Relaxed structures: In0.5Al0.5As/InP on In0.9375Ga0.0625P(110)

Each layer is strained to the substrate's lattice, and an alloy is one quasirandom cell.

Bulk In0.5Al0.5As, strained in its (110) plane (8 Al, 16 As and 8 In atoms), relaxed in r2SCAN+rVV10:
32
Lattice="8.283 0 0 0 11.714 0 0 0 8.31" pbc="T T T"
As 6.21 4.276 0.933
As 2.177 10.249 0.932
As 2.069 4.391 1.041
In 4.177 5.913 1.002
In 8.245 5.912 1
As 6.099 10.137 1.039
Al 4.174 11.658 1.006
In 8.246 11.663 1.002
As 4.143 1.233 3.115
As 8.178 7.437 3.115
Al 6.18 8.833 3.149
As 0.001 1.346 3.222
In 2.109 2.876 3.155
In 6.176 2.878 3.153
As 4.255 7.322 3.223
In 2.108 8.842 3.153
As 2.176 4.507 5.195
Al 4.174 5.91 5.226
In 8.246 5.912 5.23
As 6.21 10.248 5.196
Al 4.173 11.663 5.224
Al 8.25 11.668 5.226
As 6.099 4.391 5.308
As 2.071 10.36 5.308
As 8.177 1.46 7.157
In 2.108 2.876 7.236
Al 6.179 2.877 7.239
As 4.144 7.435 7.158
Al 2.104 8.844 7.239
Al 6.182 8.839 7.241
As 4.254 1.347 7.269
As 0.001 7.55 7.27

Bulk InP, strained in its (110) plane (InP), relaxed in r2SCAN+rVV10:
{"group": "Imm2", "cell": {"a": 4.142, "b": 4.175, "c": 5.857}, "sites": [["In", "2a", 0, 0, 0.0007], ["P", "2b", 0, 0.5, 0.2493]]}

A superlattice of the two layers (16 Al, 32 As, 48 In and 32 P atoms), relaxed in r2SCAN:
128
Lattice="8.283 0 0 0 11.714 0 0 0 33.3212" pbc="T T T"
Al 4.154 0.009 1.026
In 8.259 0.011 1.045
As 6.212 4.348 1.047
As 2.069 4.39 1.032
In 4.16 5.932 1.046
In 8.263 5.934 1.006
As 2.171 10.307 1.008
As 6.1 10.235 1.127
As 8.182 7.489 3.109
As 4.14 1.277 3.15
In 2.111 2.922 3.182
In 6.172 2.918 3.23
In 2.108 8.892 3.212
Al 6.18 8.886 3.194
As 0.001 1.399 3.27
As 4.252 7.374 3.25
As 2.175 4.561 5.217
In 8.243 5.964 5.234
As 6.211 10.292 5.242
Al 8.25 0 5.267
Al 4.171 5.966 5.259
Al 4.172 11.706 5.255
As 6.095 4.449 5.365
As 2.069 10.41 5.362
As 8.175 1.511 7.194
As 4.142 7.485 7.196
As 4.254 1.399 7.29
In 2.106 2.927 7.261
Al 6.179 2.929 7.288
As 0 7.592 7.289
Al 2.1 8.89 7.286
Al 6.183 8.883 7.28
As 6.21 4.323 9.293
In 4.175 5.961 9.35
In 8.245 5.96 9.338
As 2.176 10.295 9.287
Al 4.172 11.705 9.329
In 8.248 11.712 9.347
As 2.068 4.436 9.383
As 6.099 10.189 9.379
As 4.143 1.276 11.43
As 8.178 7.496 11.448
In 2.111 2.924 11.503
In 6.177 2.923 11.512
In 2.109 8.895 11.514
Al 6.182 8.889 11.488
As 0.003 1.39 11.571
As 4.258 7.378 11.566
As 2.174 4.574 13.532
As 6.213 10.285 13.542
Al 4.173 11.707 13.529
Al 8.251 0.001 13.575
Al 4.176 5.976 13.574
In 8.245 5.972 13.559
As 6.104 4.455 13.653
As 2.071 10.398 13.685
As 4.251 1.476 15.488
As 8.176 1.513 15.504
As 4.142 7.472 15.531
In 2.088 2.955 15.581
Al 6.195 2.967 15.605
As 0.002 7.546 15.646
Al 2.087 8.875 15.625
Al 6.199 8.867 15.588
P 6.211 4.313 17.552
In 4.158 5.841 17.617
P 2.077 10.185 17.585
P 6.205 10.155 17.571
In 4.154 11.657 17.63
In 8.268 11.654 17.617
P 2.071 4.387 17.67
In 8.266 5.838 17.652
P 0 1.402 19.703
P 4.142 1.41 19.71
In 2.069 2.886 19.723
In 6.214 2.886 19.677
P 4.147 7.265 19.723
In 2.07 8.735 19.692
In 6.213 8.739 19.699
P 8.277 7.265 19.752
P 2.071 4.333 21.816
P 6.213 4.329 21.782
In 4.143 5.806 21.806
In 8.282 5.806 21.828
P 2.072 10.196 21.782
P 6.212 10.2 21.788
In 0.001 11.671 21.798
In 4.141 11.673 21.805
P 0 1.407 23.89
P 4.142 1.403 23.905
In 2.073 2.878 23.902
In 6.211 2.879 23.879
P -0.001 7.273 23.903
P 4.143 7.269 23.888
In 2.073 8.744 23.876
In 6.211 8.747 23.883
P 2.072 4.342 25.982
P 6.212 4.338 25.967
In 4.144 5.815 25.978
In 8.282 5.813 25.986
P 2.072 10.195 25.968
P 6.213 10.192 25.983
In -0.001 11.667 25.979
In 4.143 11.669 26.004
P 0 1.415 28.063
P 4.143 1.412 28.101
In 2.073 2.885 28.066
In 6.212 2.886 28.058
P 0 7.259 28.079
P 4.143 7.263 28.072
In 2.072 8.736 28.053
In 6.213 8.737 28.075
P 2.073 10.21 30.125
P 2.076 4.322 30.166
P 6.208 4.328 30.157
In 0.002 5.801 30.17
In 4.14 5.802 30.159
P 6.212 10.211 30.155
In 0.002 11.673 30.152
In 4.141 11.675 30.203
P 8.281 1.409 32.242
In 2.09 2.849 32.244
In 6.196 2.847 32.226
P 4.144 7.288 32.224
P 8.28 7.322 32.213
In 2.085 8.764 32.209
In 6.198 8.772 32.249
P 4.149 1.337 32.37
